Relaxed point defects in SiAsS (Pnna)

Each is one defect in a periodic cell, named by the atoms that it adds and removes. Nearby atoms may have rearranged, and its site needn't be the most stable one. Unless it was free, the lattice is the bulk crystal's, which may come from another functional.

Si in place of one S atom (As16S15Si17, charge +3, atomic moments summing to 0.5 μB), loosely relaxed in r2SCAN+rVV10:
48
Lattice="9.6665 0 0 0 9.6983 0 0 0 11.7441" pbc="T T T"
Si 1.357 2.128 0.507
S 6.787 8.214 1.306
S 2.132 8.281 1.311
S 5.142 1.466 1.447
As 7.609 3.975 1.405
As 9.342 5.748 1.385
As 4.386 5.764 1.407
As 2.768 3.846 1.745
Si 1.429 0.312 2.364
Si 8.188 7.372 2.702
Si 5.932 9.61 2.689
Si 3.215 7.279 2.873
Si 6.058 4.995 2.981
Si 4.09 2.394 3.065
Si 1.069 4.879 3.089
Si 8.225 2.747 3.301
As 9.444 9.046 3.866
As 7.505 0.78 4.3
As 2.789 0.891 4.307
S 7.045 6.398 4.261
As 4.408 8.733 4.308
S 0.263 3.327 4.37
S 5.349 3.528 4.397
S 2.005 6.279 4.367
As 0.333 0.806 7.441
S 7.577 3.33 7.436
S 2.737 3.35 7.381
S 4.501 6.211 7.389
S 9.341 6.21 7.429
As 5.144 0.872 7.547
As 2.046 8.732 7.544
As 6.834 8.767 7.504
Si 3.62 4.792 8.711
Si 8.352 4.838 8.713
Si 1.448 2.401 8.78
Si 6.349 2.373 8.934
Si 0.868 7.206 8.925
Si 5.684 7.219 8.87
Si 3.607 9.587 9.11
Si 8.427 9.642 9.057
As 0.368 3.912 10.242
As 5.167 3.896 10.305
As 2.08 5.704 10.318
As 6.842 5.724 10.313
S 7.579 1.379 10.398
S 2.683 1.515 10.402
S 4.466 8.156 10.401
S 9.315 8.211 10.379

Si in place of one S atom (As16S15Si17, charge -1, atomic moments summing to 0.4 μB), relaxed in r2SCAN+rVV10:
48
Lattice="9.6665 0 0 0 9.6983 0 0 0 11.7441" pbc="T T T"
Si 0.62 1.781 1.246
S 6.971 8.353 1.377
S 5.086 1.461 1.484
As 7.567 3.969 1.545
As 4.399 5.711 1.469
As 9.292 5.765 1.519
S 2.118 8.268 1.479
As 2.489 3.674 1.632
Si 6.044 0.016 2.739
Si 1.245 0.104 2.73
Si 8.834 2.501 2.931
Si 3.328 7.229 2.891
Si 8.142 7.328 2.872
Si 3.897 2.389 3.03
Si 5.97 4.905 3.019
Si 1.111 4.858 3.181
As 7.616 0.938 4.262
S 6.864 6.371 4.32
As 4.533 8.726 4.311
As 9.306 8.835 4.275
As 2.836 0.8 4.395
S 5.124 3.495 4.407
S 2.113 6.286 4.411
S 0.116 3.605 4.56
S 2.754 3.398 7.348
S 7.583 3.405 7.347
As 0.391 0.876 7.379
As 5.249 0.862 7.356
S 4.527 6.242 7.353
S 9.342 6.267 7.373
As 2.063 8.759 7.402
As 6.929 8.751 7.41
Si 3.634 4.822 8.679
Si 8.463 4.825 8.682
Si 1.533 2.394 8.809
Si 6.36 2.393 8.799
Si 0.917 7.249 8.833
Si 5.755 7.235 8.817
Si 3.665 9.674 8.929
Si 8.494 9.679 8.966
As 0.375 3.909 10.241
As 5.199 3.895 10.241
S 2.771 1.389 10.261
S 7.584 1.409 10.276
As 2.072 5.737 10.257
As 6.887 5.723 10.262
S 4.536 8.254 10.272
S 9.388 8.27 10.304

As in place of one Si atom (As17S16Si15, charge +1), loosely relaxed in r2SCAN+rVV10:
48
Lattice="9.6665 0 0 0 9.6983 0 0 0 11.7441" pbc="T T T"
S 0.325 1.374 1.442
S 5.095 1.36 1.394
As 2.719 4.039 1.35
As 7.602 3.905 1.458
As 4.469 5.785 1.465
As 9.245 5.776 1.469
S 2.064 8.233 1.461
S 6.866 8.252 1.457
Si 1.121 9.616 2.787
Si 6.004 9.685 2.782
As 3.791 2.409 2.86
Si 8.771 2.406 2.887
Si 8.08 7.25 2.936
Si 3.296 7.253 2.929
Si 6.029 4.82 3.017
Si 1.157 4.883 3.029
As 7.575 0.93 4.316
S 0.356 3.398 4.332
S 5.106 3.4 4.35
As 2.711 0.804 4.398
S 2.083 6.242 4.386
S 6.859 6.227 4.386
As 4.44 8.765 4.364
As 9.206 8.772 4.373
S 2.734 3.412 7.325
S 7.563 3.42 7.306
S 9.354 6.263 7.336
As 0.377 0.877 7.367
As 5.208 0.885 7.374
S 4.483 6.275 7.351
As 2.059 8.774 7.416
As 6.882 8.77 7.409
Si 8.446 4.837 8.64
Si 3.616 4.829 8.66
Si 1.513 2.405 8.782
Si 6.355 2.415 8.778
Si 0.892 7.252 8.816
Si 5.72 7.257 8.813
Si 8.468 9.686 8.944
Si 3.642 9.693 8.955
As 0.339 3.903 10.204
As 5.192 3.913 10.213
As 2.034 5.72 10.231
As 6.882 5.739 10.218
S 2.729 1.419 10.263
S 7.58 1.427 10.254
S 4.522 8.272 10.288
S 9.356 8.271 10.28

As in place of one Si atom (As17S16Si15, charge -1), loosely relaxed in r2SCAN+rVV10:
48
Lattice="9.6665 0 0 0 9.6983 0 0 0 11.7441" pbc="T T T"
S 9.392 1.241 0.986
As 7.542 4.039 1.435
As 9.357 5.742 1.5
S 6.936 8.161 1.482
S 5.093 1.304 1.567
As 2.857 3.776 1.606
As 4.41 5.717 1.59
S 2.098 8.274 1.612
Si 8.624 2.301 2.598
As 1.302 0.333 2.843
Si 6.03 9.549 2.829
Si 8.258 7.286 2.945
Si 1.22 4.721 3.035
Si 6.082 4.894 3.101
Si 3.254 7.205 3.052
Si 4.035 2.329 3.151
S 0.3 3.146 4.128
As 7.573 0.924 4.259
S 7.075 6.252 4.425
As 4.595 8.573 4.448
As 9.324 8.877 4.38
S 5.3 3.458 4.471
S 2.011 6.126 4.456
As 3.099 0.782 4.705
As 5.221 0.944 7.299
S 2.706 3.485 7.315
S 7.61 3.485 7.31
S 4.476 6.326 7.312
As 0.363 0.945 7.392
S 9.337 6.337 7.38
As 2.024 8.819 7.411
As 6.912 8.83 7.383
Si 3.598 4.904 8.643
Si 6.341 2.478 8.731
Si 8.452 4.892 8.678
Si 1.51 2.478 8.798
Si 5.722 7.315 8.765
Si 3.641 0.07 8.894
Si 0.884 7.325 8.856
Si 8.446 0.066 8.97
S 2.764 1.483 10.24
S 7.518 1.512 10.244
As 0.362 3.984 10.244
As 5.173 3.974 10.183
As 6.85 5.804 10.212
S 4.528 8.35 10.231
As 2.062 5.806 10.258
S 9.342 8.349 10.309

As in place of one Si atom (As17S16Si15, charge -3), loosely relaxed in r2SCAN+rVV10:
48
Lattice="9.6665 0 0 0 9.6983 0 0 0 11.7441" pbc="T T T"
S 9.567 1.341 0.963
As 2.881 3.931 1.448
S 5.143 1.27 1.537
As 7.554 4.005 1.458
As 4.438 5.858 1.528
As 9.259 5.82 1.556
S 6.902 8.149 1.595
S 2.255 8.542 1.628
Si 8.709 2.281 2.591
As 1.657 0.709 2.894
Si 1.25 4.789 2.917
Si 6.045 9.603 2.905
Si 3.758 2.187 2.953
Si 3.287 7.326 3.009
Si 5.99 4.836 3.053
Si 8.174 7.289 3.122
S 0.408 3.206 4.077
As 7.629 0.943 4.276
S 5.064 3.409 4.298
S 2.031 6.193 4.354
S 6.978 6.083 4.46
As 4.668 8.535 4.499
As 9.244 8.829 4.47
As 3.23 0.742 4.899
As 0.332 0.905 7.347
As 5.246 0.916 7.291
S 7.592 3.468 7.346
As 2.03 8.821 7.285
S 2.678 3.475 7.36
S 4.446 6.282 7.369
S 9.328 6.302 7.391
As 6.905 8.766 7.36
Si 3.577 4.863 8.716
Si 8.455 4.876 8.707
Si 3.616 0.038 8.831
Si 1.46 2.431 8.803
Si 6.351 2.425 8.764
Si 0.919 7.314 8.835
Si 5.697 7.306 8.794
Si 8.44 0.008 8.942
S 2.729 1.42 10.217
As 5.184 3.916 10.225
As 6.828 5.783 10.229
S 4.465 8.333 10.227
S 7.547 1.453 10.255
As 0.32 3.917 10.288
As 1.997 5.757 10.29
S 9.347 8.321 10.299

As in place of one S atom (As17S15Si16, charge +1), loosely relaxed in r2SCAN+rVV10:
48
Lattice="9.6665 0 0 0 9.6983 0 0 0 11.7441" pbc="T T T"
S 6.878 8.351 1.276
As 0.827 1.953 1.364
As 7.56 3.988 1.423
As 4.188 5.515 1.45
S 2.187 8.346 1.433
As 9.312 5.778 1.463
S 4.995 1.515 1.566
As 2.513 3.723 2.185
Si 8.114 7.374 2.737
Si 6.018 9.696 2.695
Si 1.389 0.109 2.791
Si 8.764 2.614 2.932
Si 3.272 7.221 2.894
Si 5.971 4.853 2.989
Si 4.023 2.301 3.312
Si 0.911 5.035 3.356
As 7.627 0.952 4.178
S 6.838 6.4 4.196
As 9.307 8.866 4.179
As 4.596 8.619 4.316
S 5.284 3.509 4.525
S 2.002 6.449 4.479
As 2.894 0.701 4.577
S 9.596 3.68 4.623
As 5.266 0.848 7.348
S 2.745 3.397 7.274
S 7.603 3.367 7.341
S 4.539 6.227 7.289
As 0.389 0.847 7.354
S 9.348 6.246 7.353
As 2.063 8.735 7.405
As 6.949 8.74 7.365
Si 3.647 4.804 8.608
Si 1.546 2.384 8.746
Si 8.47 4.804 8.658
Si 6.375 2.371 8.791
Si 0.922 7.221 8.821
Si 5.764 7.218 8.753
Si 3.675 9.655 8.903
Si 8.5 9.653 8.944
S 2.794 1.405 10.209
As 0.398 3.888 10.189
As 5.192 3.88 10.191
As 2.1 5.705 10.212
As 6.882 5.709 10.206
S 4.556 8.228 10.226
S 7.584 1.367 10.268
S 9.383 8.237 10.285

As in place of one S atom (As17S15Si16, charge +3), relaxed in r2SCAN+rVV10:
48
Lattice="9.6665 0 0 0 9.6983 0 0 0 11.7441" pbc="T T T"
S 6.857 8.484 1.202
As 0.84 2.195 1.263
S 2.207 8.45 1.311
As 7.501 4.078 1.411
As 9.279 5.836 1.4
As 4.17 5.615 1.457
S 4.998 1.661 1.566
As 2.514 3.869 2.217
Si 1.471 0.269 2.607
Si 8.076 7.451 2.624
Si 6.01 0.11 2.65
Si 3.233 7.344 2.841
Si 8.729 2.747 2.919
Si 5.956 4.965 3.005
Si 4.032 2.425 3.325
Si 0.865 5.159 3.336
As 9.334 9.051 3.89
As 7.621 1.06 4.166
S 6.838 6.553 4.158
As 4.56 8.735 4.253
S 1.891 6.657 4.416
As 2.849 0.805 4.518
S 5.297 3.614 4.551
S 9.565 3.795 4.611
S 2.706 3.284 7.306
S 4.496 6.111 7.297
As 0.422 0.647 7.437
As 5.272 0.775 7.387
S 7.712 3.23 7.404
S 9.391 6.13 7.39
As 6.931 8.648 7.36
As 2.115 8.592 7.453
Si 3.664 4.669 8.632
Si 8.424 4.755 8.689
Si 5.737 7.116 8.738
Si 1.587 2.218 8.785
Si 6.414 2.264 8.832
Si 0.938 7.113 8.879
Si 8.455 9.488 9
Si 3.705 9.562 8.951
As 0.468 3.814 10.167
As 5.206 3.764 10.217
As 6.854 5.636 10.224
S 4.572 8.115 10.246
S 2.815 1.294 10.274
S 7.664 1.289 10.301
As 2.148 5.603 10.265
S 9.361 8.099 10.34

As in place of one S atom (As17S15Si16, charge -1), loosely relaxed in r2SCAN+rVV10:
48
Lattice="9.6665 0 0 0 9.6983 0 0 0 11.7441" pbc="T T T"
As 0.489 1.629 1.28
S 6.965 8.318 1.429
S 5.119 1.433 1.475
As 2.625 3.802 1.52
As 7.572 3.974 1.545
As 4.439 5.74 1.507
As 9.295 5.766 1.517
S 2.124 8.249 1.484
Si 1.228 0.039 2.751
Si 6.043 0.003 2.772
Si 8.787 2.464 2.92
Si 3.332 7.228 2.925
Si 8.151 7.299 2.917
Si 3.895 2.408 2.963
Si 1.157 4.827 3.118
Si 5.986 4.894 3.05
As 7.614 0.918 4.309
As 4.507 8.745 4.345
As 9.299 8.816 4.326
As 2.819 0.835 4.357
S 5.123 3.454 4.393
S 2.095 6.257 4.407
S 6.9 6.324 4.375
S 0.189 3.53 4.492
S 2.752 3.421 7.333
S 7.572 3.425 7.334
As 0.387 0.891 7.374
As 5.24 0.874 7.356
S 4.52 6.264 7.357
S 9.336 6.28 7.365
As 2.059 8.773 7.405
As 6.918 8.765 7.424
Si 3.626 4.839 8.673
Si 8.453 4.84 8.673
Si 1.533 2.414 8.792
Si 6.354 2.411 8.79
Si 5.747 7.25 8.828
Si 0.907 7.261 8.829
Si 3.66 9.689 8.931
Si 8.492 0 8.966
As 0.369 3.924 10.222
As 5.195 3.915 10.233
S 2.772 1.419 10.252
S 7.584 1.435 10.268
As 2.062 5.748 10.254
As 6.889 5.738 10.262
S 4.526 8.27 10.279
S 9.387 8.288 10.302

S in place of one Si atom (As16S17Si15, charge +2), relaxed in r2SCAN+rVV10:
48
Lattice="9.6665 0 0 0 9.6983 0 0 0 11.7441" pbc="T T T"
As 2.756 4.387 0.937
S 0.282 1.397 1.381
As 9.111 5.869 1.389
As 4.579 5.973 1.382
S 2.132 8.379 1.375
As 7.566 3.925 1.474
S 6.867 8.436 1.513
S 5.051 1.506 1.565
Si 1.149 0 2.731
Si 1.181 5.019 2.77
Si 3.342 7.383 2.837
Si 6.056 0.102 2.923
S 3.844 2.493 2.898
Si 8.82 2.459 2.869
Si 8.054 7.327 2.948
Si 5.982 4.879 2.978
S 0.551 3.484 4.136
S 2.099 6.308 4.206
S 5.009 3.431 4.328
As 2.734 0.916 4.386
As 7.676 1.031 4.414
S 6.801 6.274 4.372
As 4.412 8.845 4.39
As 9.272 8.818 4.372
S 7.613 3.425 7.316
As 0.444 0.765 7.448
As 5.241 0.82 7.406
S 2.709 3.382 7.439
As 6.907 8.687 7.417
S 4.403 6.244 7.479
S 9.547 6.192 7.512
As 2.131 8.669 7.542
Si 8.473 4.79 8.713
Si 6.407 2.377 8.763
Si 3.671 4.726 8.781
Si 1.523 2.31 8.88
Si 5.726 7.229 8.872
Si 0.932 7.261 9.042
Si 8.469 9.613 8.977
Si 3.696 9.673 9.04
S 7.61 1.397 10.259
As 0.248 3.725 10.311
As 5.284 3.836 10.27
As 6.906 5.718 10.256
S 2.781 1.389 10.358
As 1.982 5.486 10.373
S 4.59 8.269 10.375
S 9.311 8.26 10.415

S in place of one Si atom (As16S17Si15, charge -2), loosely relaxed in r2SCAN+rVV10:
48
Lattice="9.6665 0 0 0 9.6983 0 0 0 11.7441" pbc="T T T"
S 0.259 1.61 1.03
S 1.978 7.882 1.177
As 9.292 5.767 1.441
As 2.861 3.937 1.524
As 7.57 3.922 1.546
S 7.006 8.281 1.528
S 5.068 1.371 1.556
As 4.55 5.773 1.584
Si 8.925 2.324 2.676
Si 3.163 7.315 2.733
Si 6.039 9.665 2.85
Si 3.897 2.414 3.046
Si 1.21 4.872 2.983
Si 8.278 7.286 2.971
Si 6.092 4.852 3.122
S 1.146 0.259 3.476
S 0.331 3.422 4.249
As 7.627 1.002 4.26
S 2.056 6.298 4.321
As 4.461 8.646 4.283
S 7.075 6.245 4.443
S 5.144 3.457 4.466
As 9.227 8.834 4.633
As 2.958 0.871 4.711
As 5.203 0.889 7.327
S 2.714 3.419 7.342
S 7.582 3.43 7.298
S 4.479 6.274 7.312
S 9.338 6.282 7.348
As 0.377 0.905 7.391
As 2.027 8.773 7.419
As 6.886 8.784 7.356
Si 6.33 2.441 8.742
Si 8.455 4.838 8.655
Si 3.596 4.859 8.653
Si 1.511 2.422 8.825
Si 0.873 7.264 8.839
Si 5.726 7.261 8.764
Si 3.635 0.006 8.924
Si 8.441 0.009 8.931
S 7.531 1.449 10.226
As 0.334 3.929 10.248
As 5.18 3.937 10.205
As 6.868 5.757 10.215
S 4.536 8.28 10.24
S 2.748 1.41 10.268
As 2.045 5.752 10.25
S 9.314 8.297 10.276

S in place of one Si atom (As16S17Si15, charge -4), loosely relaxed in r2SCAN+rVV10:
48
Lattice="9.6665 0 0 0 9.6983 0 0 0 11.7441" pbc="T T T"
S 0.154 1.401 1.346
S 5.456 1.663 1.317
As 2.793 4.015 1.298
As 7.461 3.96 1.45
As 9.206 5.845 1.378
S 6.928 8.374 1.409
As 4.519 5.745 1.548
S 2.227 8.516 1.485
Si 6.037 0.223 2.641
Si 1.425 0.327 2.849
Si 8.695 2.487 2.797
Si 1.186 4.934 2.792
Si 8.182 7.394 2.827
Si 3.392 7.34 2.859
Si 6.006 4.762 3.23
S 2.767 1.908 3.265
S 0.164 3.653 4.2
S 2.038 6.335 4.201
As 9.344 8.965 4.231
As 7.595 1.004 4.277
S 7.121 6.291 4.311
As 4.783 8.606 4.254
S 5.32 3.534 4.677
As 2.926 0.323 4.91
As 5.247 0.896 7.284
As 0.393 0.883 7.353
S 7.621 3.434 7.364
S 2.706 3.477 7.444
S 9.354 6.263 7.417
As 2.04 8.733 7.362
As 6.901 8.726 7.368
S 4.386 6.267 7.483
Si 8.482 4.835 8.723
Si 1.48 2.398 8.835
Si 6.391 2.379 8.776
Si 5.724 7.265 8.829
Si 3.558 4.84 8.874
Si 1.032 7.171 8.906
Si 8.504 9.633 8.91
Si 3.653 9.694 8.861
S 7.589 1.342 10.233
S 2.762 1.387 10.238
As 0.294 3.837 10.324
As 5.252 3.865 10.259
As 6.875 5.75 10.254
S 4.553 8.345 10.271
S 9.384 8.265 10.282
As 2.026 5.593 10.619

S in place of one Si atom (As16S17Si15, charge -6), loosely relaxed in r2SCAN+rVV10:
48
Lattice="9.6665 0 0 0 9.6983 0 0 0 11.7441" pbc="T T T"
S 5.131 1.421 1.246
S 0.703 1.786 1.25
As 2.764 3.997 1.318
S 1.931 8.235 1.26
S 7.089 8.363 1.315
As 4.442 5.885 1.367
As 9.248 5.722 1.53
As 7.712 3.798 1.594
Si 6.129 0.085 2.605
Si 3.181 7.451 2.641
Si 3.927 2.457 2.712
Si 6.043 4.861 2.762
Si 8.117 7.314 2.928
Si 1.262 4.85 2.979
Si 0.15 1.598 3.197
As 7.645 1.129 4.065
S 5.066 3.565 4.143
As 4.579 8.801 4.115
S 2.188 6.313 4.238
S 6.753 6.253 4.202
S 1.116 0.019 4.297
S 0.641 3.387 4.397
As 3.249 1.124 4.47
As 8.575 8.667 4.75
As 2.335 8.467 7.243
As 9.627 1.192 7.301
S 2.752 3.39 7.384
S 9.207 6.281 7.384
As 5.174 0.875 7.512
S 7.277 3.611 7.46
S 4.71 6.056 7.466
As 6.817 8.748 7.562
Si 1.332 2.373 8.693
Si 0.975 7.306 8.667
Si 3.611 4.778 8.764
Si 8.352 4.895 8.781
Si 8.472 0.115 8.904
Si 6.281 2.415 8.95
Si 3.502 9.537 8.855
Si 5.694 7.225 8.993
S 2.55 1.305 10.153
As 0.332 3.928 10.221
As 1.973 5.771 10.204
S 9.451 8.354 10.178
S 7.541 1.415 10.372
As 5.126 3.89 10.412
S 4.375 8.235 10.354
As 6.837 5.729 10.466

S in place of one Si atom (As16S17Si15, charge +1, atomic moments summing to 0.5 μB), loosely relaxed in r2SCAN+rVV10:
48
Lattice="9.6665 0 0 0 9.6983 0 0 0 11.7441" pbc="T T T"
As 2.826 4.182 1.232
As 9.258 5.843 1.442
As 4.549 5.922 1.413
S 0.433 1.399 1.544
S 5.092 1.511 1.505
As 7.663 3.921 1.463
S 2.131 8.334 1.517
S 6.881 8.396 1.489
S 3.851 2.523 2.839
Si 6.018 0.068 2.888
Si 8.844 2.451 2.93
Si 6.051 4.879 2.944
Si 3.369 7.313 2.936
Si 8.092 7.315 2.935
Si 1.21 9.65 2.935
Si 1.222 4.939 2.962
S 0.449 3.48 4.321
S 5.003 3.487 4.254
S 2.133 6.278 4.349
As 7.615 1.017 4.382
S 6.887 6.226 4.362
As 4.518 8.737 4.43
As 9.191 8.802 4.424
As 2.726 0.666 4.674
S 7.579 3.403 7.333
As 0.35 0.873 7.391
As 5.237 0.872 7.38
S 2.723 3.399 7.351
S 4.463 6.24 7.365
S 9.375 6.23 7.367
As 6.888 8.736 7.424
As 2.037 8.771 7.399
Si 3.617 4.797 8.693
Si 8.448 4.823 8.674
Si 1.503 2.388 8.805
Si 6.371 2.394 8.8
Si 0.904 7.237 8.844
Si 5.704 7.233 8.818
Si 3.638 9.688 8.931
Si 8.462 9.659 8.968
As 0.331 3.876 10.238
As 5.213 3.897 10.228
As 6.882 5.741 10.238
S 2.73 1.391 10.265
S 7.574 1.396 10.283
As 2.034 5.685 10.276
S 4.487 8.255 10.272
S 9.367 8.259 10.306

S in place of one Si atom (As16S17Si15, charge -1, atomic moments summing to 0.6 μB), loosely relaxed in r2SCAN+rVV10:
48
Lattice="9.6665 0 0 0 9.6983 0 0 0 11.7441" pbc="T T T"
S 0.162 1.584 1.001
S 2.135 8.238 1.386
S 5.101 1.355 1.537
As 2.795 3.879 1.496
As 7.545 3.948 1.519
As 4.465 5.749 1.544
As 9.281 5.736 1.477
S 7.002 8.266 1.499
Si 8.866 2.324 2.635
Si 6.065 9.649 2.833
Si 3.235 7.28 2.872
Si 3.891 2.379 2.999
Si 1.2 4.807 3.013
Si 8.234 7.265 2.958
Si 6.036 4.861 3.095
S 1.195 0.128 3.355
S 0.328 3.328 4.242
As 7.635 0.996 4.259
S 5.108 3.449 4.424
S 2.041 6.244 4.359
S 6.986 6.266 4.416
As 4.543 8.626 4.355
As 2.957 0.8 4.64
As 9.228 8.802 4.594
As 5.205 0.898 7.338
S 2.729 3.437 7.339
S 7.58 3.448 7.297
S 4.496 6.291 7.328
S 9.335 6.301 7.341
As 0.379 0.916 7.393
As 2.037 8.79 7.423
As 6.895 8.8 7.384
Si 8.461 4.854 8.648
Si 6.341 2.445 8.743
Si 3.609 4.871 8.656
Si 1.52 2.439 8.817
Si 0.873 7.284 8.828
Si 5.737 7.274 8.788
Si 3.64 0.017 8.94
Si 8.454 0.028 8.953
S 7.538 1.47 10.234
As 0.347 3.949 10.238
As 5.187 3.94 10.199
As 2.041 5.773 10.235
As 6.882 5.759 10.22
S 2.754 1.435 10.268
S 4.538 8.29 10.259
S 9.334 8.305 10.287

S in place of one Si atom (As16S17Si15, charge -3, atomic moments summing to 0.5 μB), loosely relaxed in r2SCAN+rVV10:
48
Lattice="9.6665 0 0 0 9.6983 0 0 0 11.7441" pbc="T T T"
S 0.085 1.405 1.307
S 5.435 1.64 1.285
As 9.25 5.846 1.418
S 6.91 8.336 1.429
As 2.799 3.98 1.478
As 7.478 4.009 1.464
S 2.18 8.446 1.473
As 4.496 5.74 1.59
Si 6.022 0.221 2.621
Si 1.327 0.289 2.75
Si 8.671 2.499 2.804
Si 1.169 4.942 2.912
Si 3.358 7.336 2.902
Si 8.179 7.386 2.852
S 2.708 1.827 3.169
Si 6.018 4.773 3.255
As 9.33 8.984 4.227
As 7.563 1.016 4.271
S 0.153 3.609 4.253
S 7.121 6.293 4.347
S 2.022 6.363 4.292
As 4.762 8.63 4.257
S 5.312 3.494 4.648
As 2.909 0.347 4.885
As 5.249 0.89 7.312
As 0.419 0.85 7.39
S 2.732 3.417 7.365
S 7.647 3.421 7.359
S 9.403 6.249 7.428
S 4.47 6.269 7.367
As 6.923 8.755 7.373
As 2.084 8.727 7.45
Si 3.618 4.83 8.708
Si 8.495 4.819 8.725
Si 1.53 2.395 8.83
Si 6.396 2.394 8.774
Si 5.743 7.258 8.793
Si 3.69 0.006 8.931
Si 0.941 7.237 8.925
Si 8.488 9.665 8.943
As 5.219 3.891 10.224
As 6.873 5.744 10.238
S 2.795 1.417 10.276
S 7.592 1.389 10.254
As 0.376 3.883 10.305
S 4.578 8.298 10.276
S 9.336 8.269 10.329
As 2.077 5.7 10.359

S in place of one As atom (As15S17Si16, charge +1), relaxed in r2SCAN+rVV10:
48
Lattice="9.6665 0 0 0 9.6983 0 0 0 11.7441" pbc="T T T"
S 6.988 8.301 1.443
S 5.126 1.392 1.451
S 0.357 1.47 1.514
As 2.706 3.904 1.506
As 4.437 5.705 1.492
S 2.117 8.291 1.451
As 7.603 3.927 1.559
As 9.284 5.749 1.565
Si 6.09 0.004 2.766
Si 1.166 9.661 2.755
Si 3.933 2.421 2.884
Si 3.298 7.227 2.916
Si 8.777 2.445 3.008
Si 8.131 7.284 2.963
Si 1.185 4.838 3.134
Si 5.988 4.831 3.096
S 2.844 0.837 4.073
As 4.453 8.798 4.334
As 7.621 0.9 4.377
S 5.093 3.366 4.414
S 2.09 6.29 4.416
S 6.75 6.389 4.387
As 9.319 8.797 4.413
S 0.335 3.419 4.476
S 7.578 3.416 7.339
S 9.357 6.264 7.348
As 0.397 0.892 7.393
As 5.215 0.886 7.391
S 2.747 3.409 7.351
S 4.519 6.266 7.361
As 2.081 8.787 7.412
As 6.897 8.778 7.419
Si 3.634 4.833 8.675
Si 8.464 4.839 8.666
Si 1.529 2.415 8.819
Si 6.362 2.413 8.804
Si 0.916 7.26 8.809
Si 5.744 7.257 8.828
Si 3.65 9.693 8.972
Si 8.484 9.694 8.958
As 0.359 3.923 10.238
As 5.203 3.915 10.237
As 2.057 5.743 10.239
As 6.897 5.741 10.245
S 2.748 1.417 10.291
S 7.587 1.421 10.277
S 4.536 8.267 10.298
S 9.372 8.268 10.28

S in place of one As atom (As15S17Si16, charge -1), loosely relaxed in r2SCAN+rVV10:
48
Lattice="9.6665 0 0 0 9.6983 0 0 0 11.7441" pbc="T T T"
S 0.291 1.437 1.422
As 7.586 3.944 1.413
As 9.311 5.783 1.441
As 2.786 3.966 1.503
S 6.91 8.249 1.518
S 5.023 1.26 1.568
As 4.455 5.803 1.591
S 2.23 8.377 1.623
Si 1.23 0.126 2.823
Si 3.842 2.406 2.933
Si 8.713 2.453 2.869
Si 8.187 7.253 2.932
Si 1.178 4.876 3.046
Si 5.947 9.545 2.969
Si 6.068 4.812 3.064
Si 3.422 7.316 3.144
S 2.484 1.275 4.148
As 7.615 0.915 4.306
S 5.144 3.358 4.369
S 0.133 3.557 4.352
S 7.162 6.058 4.408
S 2.032 6.263 4.427
As 9.334 8.833 4.358
As 4.729 8.505 4.578
As 5.216 0.907 7.333
S 2.753 3.42 7.327
S 7.577 3.422 7.339
S 4.51 6.253 7.317
S 9.349 6.268 7.333
As 2.058 8.793 7.342
As 0.379 0.911 7.359
As 6.904 8.792 7.358
Si 3.633 4.845 8.66
Si 8.461 4.85 8.658
Si 1.526 2.423 8.785
Si 6.342 2.421 8.796
Si 0.909 7.284 8.781
Si 5.736 7.272 8.761
Si 3.637 0.003 8.898
Si 8.462 0.013 8.929
S 2.751 1.415 10.245
As 0.375 3.938 10.215
As 5.198 3.94 10.237
As 2.059 5.772 10.219
As 6.882 5.775 10.21
S 4.523 8.279 10.231
S 7.571 1.427 10.266
S 9.36 8.288 10.251

S in place of one As atom (As15S17Si16, charge -3), loosely relaxed in r2SCAN+rVV10:
48
Lattice="9.6665 0 0 0 9.6983 0 0 0 11.7441" pbc="T T T"
S 5.536 1.533 1.317
As 2.932 3.992 1.447
S 7.139 8.309 1.398
As 7.711 3.923 1.474
As 9.405 5.809 1.504
As 4.538 5.871 1.5
S 0.486 1.475 1.682
S 2.26 8.543 1.705
Si 6.155 0.025 2.712
Si 3.908 2.132 2.792
Si 8.179 7.241 2.937
Si 8.866 2.526 3.019
Si 6.049 4.779 3.01
Si 1.379 4.924 3.01
Si 3.559 7.428 3.024
Si 1.271 0.108 3.182
As 7.654 0.947 4.318
S 5.125 3.348 4.253
As 4.858 8.796 4.327
S 0.317 3.707 4.42
S 7.06 6.089 4.365
S 2.244 6.35 4.374
As 9.237 8.744 4.417
S 2.163 0.937 4.827
As 5.147 0.859 7.294
S 2.664 3.396 7.343
S 7.495 3.397 7.348
As 1.934 8.757 7.265
As 0.246 0.854 7.354
S 4.42 6.205 7.356
S 9.295 6.202 7.366
As 6.819 8.723 7.375
Si 3.529 4.801 8.707
Si 8.388 4.803 8.689
Si 1.418 2.371 8.772
Si 6.261 2.363 8.788
Si 0.864 7.241 8.817
Si 5.647 7.229 8.797
Si 3.529 9.654 8.824
Si 8.386 9.635 8.944
S 2.664 1.355 10.207
As 5.126 3.876 10.244
As 6.802 5.727 10.245
S 4.393 8.255 10.213
S 7.481 1.367 10.253
As 0.283 3.853 10.251
As 1.957 5.693 10.295
S 9.24 8.198 10.28
